Relaxed structures: Mn3Ba on amorphous Al2O3

The learned potential PET-MAD made the oxide and the electrode by melting and quenching. DFT then relaxed the atoms toward forces of 0.1 eV/Å.

A periodic stack of oxide and electrode (Al58Ba12Mn37O87), relaxed in r2SCAN:
194
Lattice="10.5 0 0 0 10.5 0 0 0 26.6255" pbc="T T T"
Al 2.635 6.057 0.198
O 6.053 3.463 0.37
O 8.815 4.403 0.374
Al 0.214 0.637 0.582
Al 5.588 1.793 0.607
O 3.34 4.292 0.552
O 6.077 5.932 0.582
O 3.84 1.437 0.656
Al 2.654 2.729 0.904
O 1.545 9.951 0.861
Al 3.376 10.194 0.86
O 0.905 6.065 1.019
Al 0.886 7.992 1.098
Al 7.182 4.685 1.247
Al 5.493 7.588 1.169
O 9.546 8.213 1.34
Al 9.965 5.214 1.514
O 3.798 6.888 1.462
O 4.787 9.434 1.65
O 10.088 1.236 2.131
O 6.045 1.324 2.254
O 8.562 6.026 2.339
O 2.257 2.522 2.622
O 0.085 4.121 2.739
O 6.422 7.665 2.716
O 1.704 8.015 2.74
O 7.921 9.797 2.747
Al 6.121 10.044 2.74
Al 8.282 7.959 2.77
O 7.126 4.05 2.929
Al 0.509 2.436 3.099
Al 3.106 6.873 3.108
Al 6.377 2.548 3.505
O 2.574 5.255 3.507
Al 9.106 0.518 3.575
Al 3.071 3.594 3.862
Al 7.999 5.416 4.003
Al 0.744 8.354 4.165
O 7.717 1.623 4.282
Al 0.669 4.974 4.273
O 10.011 9.608 4.348
O 4.717 2.911 4.356
O 5.662 9.589 4.351
O 8.274 7.335 4.475
Al 5.94 7.593 4.542
O 10.428 1.665 4.557
O 4.061 7.445 4.557
O 0.636 6.672 4.783
O 9.417 4.763 4.928
O 6.43 5.726 4.945
O 1.614 3.55 4.964
O 1.606 8.762 5.611
Al 0.933 2.154 6.009
Al 3.202 8.146 6.017
Al 7.714 1.695 6.091
Al 5.667 9.906 6.069
Al 4.672 2.5 6.191
Al 10.126 9.964 6.193
Al 8.162 7.498 6.287
O 6.538 8.291 6.255
O 5.947 1.185 6.361
O 3.024 1.944 6.541
Al 6.604 4.808 6.514
O 8.675 0.361 6.581
O 7.804 3.413 6.577
Al 0.768 7.12 6.574
Al 9.419 4.467 6.727
O 4.009 9.593 6.668
O 0.958 0.498 6.796
O 9.758 8.251 6.786
O 5.122 3.996 6.996
O 7.959 5.889 7.108
O 0.039 3.111 7.18
O 2.487 7.025 7.192
O 0.101 5.705 7.377
Al 2.703 0.391 7.501
Ba 2.286 4.493 8.297
Ba 0.138 1.396 9.705
Ba 9.434 6.647 9.707
Ba 3.418 8.205 9.691
Ba 6.001 3.924 10.827
Ba 7.14 9.882 11.302
Mn 0.435 4.343 11.843
Mn 1.365 6.612 11.916
Mn 3.399 0.584 11.951
Mn 2.769 4.725 11.994
Mn 1.963 8.835 12.504
Mn 1.052 0.388 12.633
Mn 1.639 2.578 12.624
Mn 9.754 2.172 12.697
Mn 3.773 2.851 12.73
Mn 4.173 9.267 12.742
Mn 8.679 4.242 12.847
Mn 9.799 6.306 12.787
Mn 10.115 8.522 12.776
Mn 3.362 6.862 12.853
Mn 5.394 1.202 13.057
Mn 7.568 2.161 13.155
Mn 9.354 0.065 13.505
Ba 6.545 6.955 13.9
Mn 1.576 4.977 13.959
Mn 2.956 0.665 14.102
Mn 6.055 3.544 14.124
Mn 4.106 4.648 14.085
Mn 10.418 3.617 14.222
Mn 1.112 7.295 14.23
Mn 5.173 10.185 14.509
Mn 7.448 10.303 14.573
Mn 3.132 8.692 14.671
Mn 1.027 9.598 14.656
Mn 0.732 1.467 14.784
Mn 2.548 3.148 14.781
Mn 9.697 5.995 14.8
Mn 9.45 8.41 14.776
Mn 8.09 4.032 14.892
Mn 3.15 6.475 14.938
Mn 8.862 1.949 15.043
Mn 4.484 2.119 15.038
Mn 6.701 1.626 15.378
Mn 10.016 0.108 15.93
Ba 3.125 0.182 17.342
Ba 5.677 4.125 17.364
Ba 0.238 3.533 17.462
Ba 1.081 7.552 17.455
Ba 7.386 9.304 17.635
Al 10.367 0.316 18.807
O 3.222 8.059 18.931
O 1.326 9.85 19.19
O 0.043 1.981 19.605
O 6.208 7.174 19.605
O 9.118 9.781 19.609
O 1.344 5.138 19.717
Al 4.481 7.336 19.889
O 5.798 2.998 20.179
O 4.136 5.516 20.209
Al 2.305 8.917 20.305
O 9.137 6.965 20.548
Al 0.171 6.05 20.631
Al 5.389 4.493 20.944
Al 2.626 4.756 20.915
Al 7.322 6.869 20.898
Al 9.167 8.783 20.982
Al 0.313 2.768 21.134
O 1.336 7.46 21.059
O 4.094 8.541 21.177
O 2.086 3.084 21.408
Al 5.878 1.947 21.605
O 7.099 0.653 21.673
O 10.315 4.595 21.755
O 6.664 5.465 21.808
O 7.554 8.398 21.802
O 2.162 10.059 21.797
O 4.373 1.086 22.25
O 10.028 1.601 22.317
O 4.442 3.788 22.283
O 10.038 9.305 22.409
Al 3.857 9.69 22.508
O 2.74 5.611 22.572
Al 3.166 2.365 22.695
O 7.078 2.876 22.711
Al 2.009 7.186 22.687
Al 6.929 9.745 22.719
Al 0.794 0.141 22.823
Al 8.32 1.576 22.874
Al 6.96 4.526 23.347
Al 10.217 5.184 23.421
O 0.412 6.827 23.505
O 1.783 1.445 23.59
O 2.991 8.342 23.572
O 5.439 9.508 23.636
Al 3.886 4.845 23.813
O 7.995 0.057 23.902
Al 10.121 8.408 23.966
O 8.539 4.955 24.055
O 3.059 3.341 24.304
O 5.629 4.692 24.481
O 0.85 9.625 24.468
O 0.301 4.022 24.682
O 8.617 2.301 24.834
Al 1.502 2.689 24.813
O 8.951 7.989 25.102
Al 2.35 8.896 25.104
Al 9.127 3.857 25.36
O 3.675 5.846 25.353
Al 5.543 9.625 25.431
Al 8.004 0.831 25.477
O 3.796 9.657 25.821
O 6.288 0.719 25.987
Al 5.001 4.827 26.224
O 1.891 7.687 26.26
O 1.232 2.097 26.521
O 6.595 8.58 26.526
O 9.147 10.479 26.504
Al 8.487 8.724 26.557

A periodic stack of oxide and electrode (Al58Ba12Mn37O87), relaxed in r2SCAN:
194
Lattice="10.5 0 0 0 10.5 0 0 0 26.7619" pbc="T T T"
O 4.898 2.273 0.188
O 0.001 7.254 0.202
O 4.266 5.192 0.32
O 6.109 10.231 0.261
O 7.083 4.001 0.508
Al 6.04 8.541 0.472
O 0.717 1.487 0.671
Al 0.928 3.258 0.772
Al 5.405 3.907 0.785
O 7.769 8.043 0.813
Al 5.964 1.136 1.189
Al 2.7 5.143 1.176
O 0.792 9.422 1.264
Al 8.235 3.331 1.584
O 9.989 3.837 1.648
O 4.787 8.136 1.587
O 7.662 1.603 1.836
O 2.463 3.476 1.778
Al 0.586 7.745 1.975
Al 1.038 0.435 2.121
O 1.885 6.4 2.096
Al 7.924 7.642 2.544
O 5.135 3.908 2.591
O 9.499 6.84 2.596
O 4.979 1.245 2.672
O 2.562 0.842 2.885
Al 3.57 2.575 2.884
Al 9.733 5.094 3.001
O 6.502 6.655 3.041
Al 8.341 0.493 3.061
O 8.082 4.353 3.08
O 10.137 0.558 3.2
Al 4.91 7.538 3.184
Al 6.418 4.889 3.447
O 7.807 9.266 3.352
Al 4.049 0.038 3.57
Al 1.998 6.384 3.935
O 1.091 7.988 3.857
O 3.876 6.316 3.954
O 0.538 5.211 4.189
O 4.667 8.986 4.247
O 2.994 3.139 4.532
O 8.197 1.105 4.72
Al 10.154 0.646 5.01
O 4.033 0.819 5.146
O 6.48 4.885 5.195
Al 7.838 9.086 5.209
O 0.105 2.297 5.411
Al 0.482 8.596 5.443
O 7.716 7.437 5.537
O 9.485 9.567 5.53
O 1.272 10.244 5.606
O 2.204 6.088 5.73
Al 4.118 2.517 5.849
Al 1.655 3.076 5.775
Al 3.945 6.004 5.795
O 9.178 4.999 6.04
Al 0.429 5.712 6.05
Al 4.984 8.997 6.118
Al 7.229 1.275 6.202
Al 7.666 5.884 6.189
O 6.591 9.997 6.153
Al 2.771 0.291 6.302
O 5.823 2.367 6.378
Al 9.606 3.341 6.509
O 4.245 4.354 6.522
O 4.902 7.276 6.496
O 0.174 7.36 6.629
Al 5.978 4.109 6.727
O 2.657 2.009 6.857
O 0.779 4.126 6.933
O 8.369 2.293 7.148
O 3.764 9.702 7.195
O 6.95 5.173 7.682
Ba 10.427 8.328 9.303
Ba 5.635 6.879 9.384
Ba 3.569 0.343 9.742
Ba 2.083 4.292 9.783
Ba 7.997 3.174 9.988
Mn 8.912 6.123 11.635
Mn 2.592 7.48 11.625
Mn 0.407 1.012 11.908
Mn 5.525 4.107 11.935
Mn 3.985 5.608 12.17
Mn 0.461 7.03 12.217
Mn 1.627 9.569 12.162
Mn 4.908 1.639 12.441
Mn 10.133 4.492 12.372
Mn 6.679 6.021 12.377
Mn 1.363 2.945 12.465
Mn 3.926 9.459 12.541
Mn 5.043 7.445 12.633
Ba 7.617 9.849 12.566
Mn 2.794 1.144 12.793
Mn 1.747 5.328 12.908
Mn 9.492 2.446 13.119
Mn 3.491 3.487 13.136
Mn 7.938 4.146 13.087
Mn 6.666 2.499 13.267
Mn 8.736 6.968 13.581
Mn 2.45 7.611 13.718
Mn 0.319 8.947 13.84
Mn 0.539 0.731 13.95
Mn 5.69 4.615 14.204
Mn 4.83 0.491 14.319
Mn 0.995 3.228 14.501
Mn 3.993 6.088 14.477
Mn 2.516 9.987 14.47
Mn 9.865 4.825 14.581
Mn 0.187 6.863 14.561
Mn 5.924 7.092 14.642
Mn 4.417 8.78 14.613
Mn 4.985 2.581 14.787
Mn 7.737 5.534 14.804
Mn 2.633 1.622 14.916
Mn 1.81 5.426 15.093
Mn 3.295 3.88 15.376
Ba 8.241 2.221 15.966
Ba 8.316 8.223 16.58
Ba 1.956 8.201 16.981
Ba 4.281 0.924 17.484
Ba 5.195 5.569 17.562
Ba 0.394 4.397 17.929
O 4.141 7.544 19.5
O 5.653 10.267 19.648
O 9.257 3.008 19.789
O 2.369 5.001 19.824
O 1.452 7.723 19.779
Al 2.788 6.654 20.201
O 6.398 2.63 20.313
Al 4.533 9.075 20.279
O 2.915 10.086 20.327
O 1.263 2.271 20.383
Al 9.167 6.65 20.353
Al 7.882 3.713 20.511
O 7.67 5.512 20.507
Al 6.586 0.838 20.65
Al 1.36 9.194 20.63
O 0.111 10.442 20.579
Al 10.031 1.753 20.781
O 3.649 2.497 20.812
O 8.572 8.246 20.796
O 8.308 0.745 20.9
Al 2.231 3.684 20.907
Al 2.514 1.144 21.046
O 5.085 5.003 21.298
Al 5.099 3.281 21.363
Al 9.103 9.738 21.369
Al 6.633 5.473 21.956
O 2.773 6.702 22.03
O 4.832 8.671 21.972
O 10.003 6.314 22.156
O 5.854 0.683 22.267
O 7.571 3.837 22.337
O 1.138 8.76 22.343
O 10.139 2.377 22.529
Al 1.1 7.018 22.618
O 1.946 0.828 22.687
O 2.135 3.741 22.702
Al 4.275 7.163 22.946
O 6.155 6.688 23.137
O 9.457 9.998 23.11
O 5.017 3.156 23.191
Al 5.219 9.786 23.38
Al 8.762 3.035 23.455
Al 0.739 10.125 23.498
Al 1.282 2.278 23.602
Al 6.011 1.775 23.669
Al 3.528 3.966 23.841
Al 9.586 5.928 23.892
O 6.895 9.329 24.1
O 7.744 1.647 24.154
O 3.955 5.668 24.241
O 4.037 8.556 24.226
O 0.779 6.439 24.289
O 9.346 4.322 24.426
Al 6.915 7.58 24.44
Al 8.351 10.418 24.431
O 4.9 0.716 24.535
O 0.474 1.105 24.707
O 2.812 2.686 24.887
O 8.585 7.172 24.858
O 1.169 9.198 24.983
Al 2.836 8.967 25.484
Al 3.797 1.421 25.736
Al 4.306 6.43 25.808
O 5.814 7.369 25.847
O 9.263 9.855 25.895
Al 1.191 6.435 25.974
Al 0.641 0.061 26.189
O 2.772 7.286 26.182
O 2.832 0.054 26.264
Al 9.097 8.126 26.355
O 1.464 4.805 26.661

A periodic stack of oxide and electrode (Al58Ba12Mn37O87), relaxed in r2SCAN:
194
Lattice="10.5 0 0 0 10.5 0 0 0 26.9729" pbc="T T T"
Al 1.832 8.477 0.126
Al 3.986 1.464 0.225
O 4.887 3 0.163
O 5.916 7.762 0.371
O 8.126 9.858 0.392
O 5.328 0.195 0.541
Al 9.692 5.546 0.5
O 9.181 3.816 0.617
Al 2.435 5.848 0.676
Al 4.675 9.028 0.742
Al 6.423 3.529 0.823
O 10.181 0.965 0.987
O 8.482 6.564 1.062
Al 9.937 9.75 1.067
Al 6.938 0.446 1.173
O 7.465 2.136 1.179
O 0.755 5.483 1.305
O 2.932 7.401 1.404
O 1.379 9.586 1.498
Al 1.521 1.132 1.631
Al 9.412 2.389 1.647
Al 6.893 6.784 1.58
O 6.076 5.057 1.767
O 3.356 1.553 2.037
O 0.758 2.793 2.195
O 2.948 4.846 2.269
O 4.449 9.113 2.5
O 9.667 8.992 2.62
Al 1.251 4.41 2.701
Al 4.62 4.933 2.865
O 6.69 0.334 2.975
Al 3.503 7.704 3.029
O 7.083 7.737 3.072
Al 0.88 9.336 3.33
O 1.116 0.602 3.4
O 9.113 2.084 3.377
O 4.702 6.536 3.592
Al 3.707 2.092 3.68
Al 5.295 9.982 3.779
O 4.9 3.515 3.887
Al 8.501 8.643 3.908
Al 0.457 2.196 4.032
O 2.115 8.108 3.995
Al 7.742 1.29 4.123
O 0.21 4.26 4.151
O 2.287 2.821 4.487
O 4.41 0.762 4.561
Al 6.21 7.205 4.612
O 8.333 10.274 4.823
O 0.026 8.877 4.891
O 5.394 8.745 5.037
O 7.977 7.668 5.322
O 7.062 2.405 5.359
O 6.308 5.569 5.448
O 1.972 5.678 5.54
O 10.486 1.365 5.625
Al 5.662 3.802 5.622
Al 1.369 7.501 5.606
Al 0.118 4.955 5.811
Al 9.821 10.227 5.767
Al 2.546 4.006 5.852
O 8.929 4.483 6.297
O 10.392 6.676 6.324
O 4.122 3.678 6.501
Al 8.077 2.986 6.75
O 1.046 3.616 6.842
Al 7.499 5.517 6.835
Al 8.958 7.637 6.799
Ba 3.908 10.12 6.786
O 1.911 8.6 6.883
Al 0.329 2.008 7.25
O 6.681 3.938 7.331
O 9.6 9.293 7.285
O 9.135 2.088 7.772
O 1.156 0.654 8.031
Al 0.827 9.287 8.17
Ba 4.9 3.697 9.358
Ba 10.057 5.905 9.865
Ba 8.703 0.647 10.001
Ba 2.074 0.61 10.716
Ba 5.824 7.81 11.281
Mn 6.703 2.456 11.872
Mn 5.32 0.819 11.95
Mn 9.093 3.638 12.047
Mn 7.009 4.743 11.959
Mn 0.714 3.91 12.591
Mn 9.058 8.039 12.696
Mn 2.627 2.647 12.801
Mn 4.863 3.211 12.831
Mn 7.078 10.392 12.815
Mn 0.226 1.703 13.017
Mn 9.338 5.7 12.994
Mn 9.644 10.162 13.22
Mn 8.298 1.739 13.38
Ba 2.17 7.988 13.507
Mn 4.991 5.34 13.728
Mn 3.928 0.73 13.762
Mn 7.246 3.954 13.813
Mn 7.313 6.465 13.823
Mn 2.928 4.492 13.904
Mn 7.708 8.655 14.13
Mn 5.961 1.666 14.216
Mn 9.574 3.533 14.288
Mn 5.586 9.751 14.262
Mn 1.602 0.756 14.356
Mn 0.612 5.248 14.497
Mn 5.53 7.327 14.549
Mn 9.7 7.129 14.846
Mn 3.475 2.622 15.018
Mn 1.308 2.885 15.116
Mn 9.831 9.367 15.092
Mn 7.859 0.337 15.205
Mn 9.922 1.342 15.187
Mn 5.32 3.557 15.313
Mn 7.808 2.503 15.55
Mn 8.522 5.233 15.456
Mn 6.317 5.372 15.726
Mn 10.373 3.789 16.528
Mn 9.929 5.835 16.82
Ba 3.108 5.473 17.033
Ba 4.683 0.797 17.252
Ba 7.469 8.08 17.376
Ba 0.699 0.485 18.204
Ba 7.532 4.002 18.383
O 9.21 6.425 18.451
Al 0.512 4.011 18.82
O 0.685 8.456 19.646
O 1.045 5.557 19.721
Al 10.269 6.977 19.679
O 3.006 1.136 19.949
O 3.689 4.271 20.08
O 9.459 0.573 20.233
O 0.86 2.774 20.157
O 6.677 5.744 20.665
Al 2.751 2.73 20.761
O 8.776 7.921 20.788
Al 9.79 2.179 20.887
O 8.64 3.54 20.891
Al 5.038 5.02 21.032
Al 2.392 5.515 20.982
Al 1.453 8.565 21.196
O 3.119 9.054 21.214
Al 3.873 0.284 21.28
Al 9.196 9.665 21.255
O 3.99 6.363 21.523
Al 7.347 7.182 21.577
Al 7.577 4.545 21.797
O 1.43 6.871 21.828
O 2.212 4.022 22.012
O 3.868 1.982 22.127
O 5.956 3.828 22.097
O 6.057 8.172 22.228
O 0.26 9.454 22.177
Al 4.218 8.054 22.312
O 7.986 10.106 22.487
O 9.827 1.866 22.646
O 7.971 5.996 22.843
O 4.526 10.074 22.876
Al 5.296 2.448 23.119
Al 6.298 9.868 23.135
O 10.305 4.878 23.414
Al 0.972 6.2 23.392
Al 8.467 1.067 23.646
O 6.627 1.33 23.58
Al 2.759 3.813 23.677
Al 10.379 3.148 23.763
O 10.417 7.508 24.024
O 3.506 7.978 23.98
Al 0.261 9.337 23.957
O 2.422 5.495 24.068
O 4.42 3.544 24.283
Al 9.001 6.396 24.296
O 1.528 2.676 24.353
O 1.706 10.13 24.534
O 9.304 10.211 24.639
Al 3.93 9.674 24.712
O 8.974 2.624 24.784
O 5.811 9.201 24.824
O 5.211 6.218 25.102
Al 2.138 1.194 25.206
Al 3.346 6.553 25.159
O 7.955 7.641 25.184
O 3.897 0.939 25.253
Al 6.196 7.612 25.522
O 9.325 5.368 25.704
Al 4.981 4.407 25.781
Al 8.488 3.82 25.94
Al 8.78 9.057 25.902
O 6.794 4.173 26.15
O 1.89 6.956 26.199
O 3.529 5.151 26.473
O 3.442 9.1 26.459
O 10.397 8.759 26.622
O 2.144 1.438 26.928
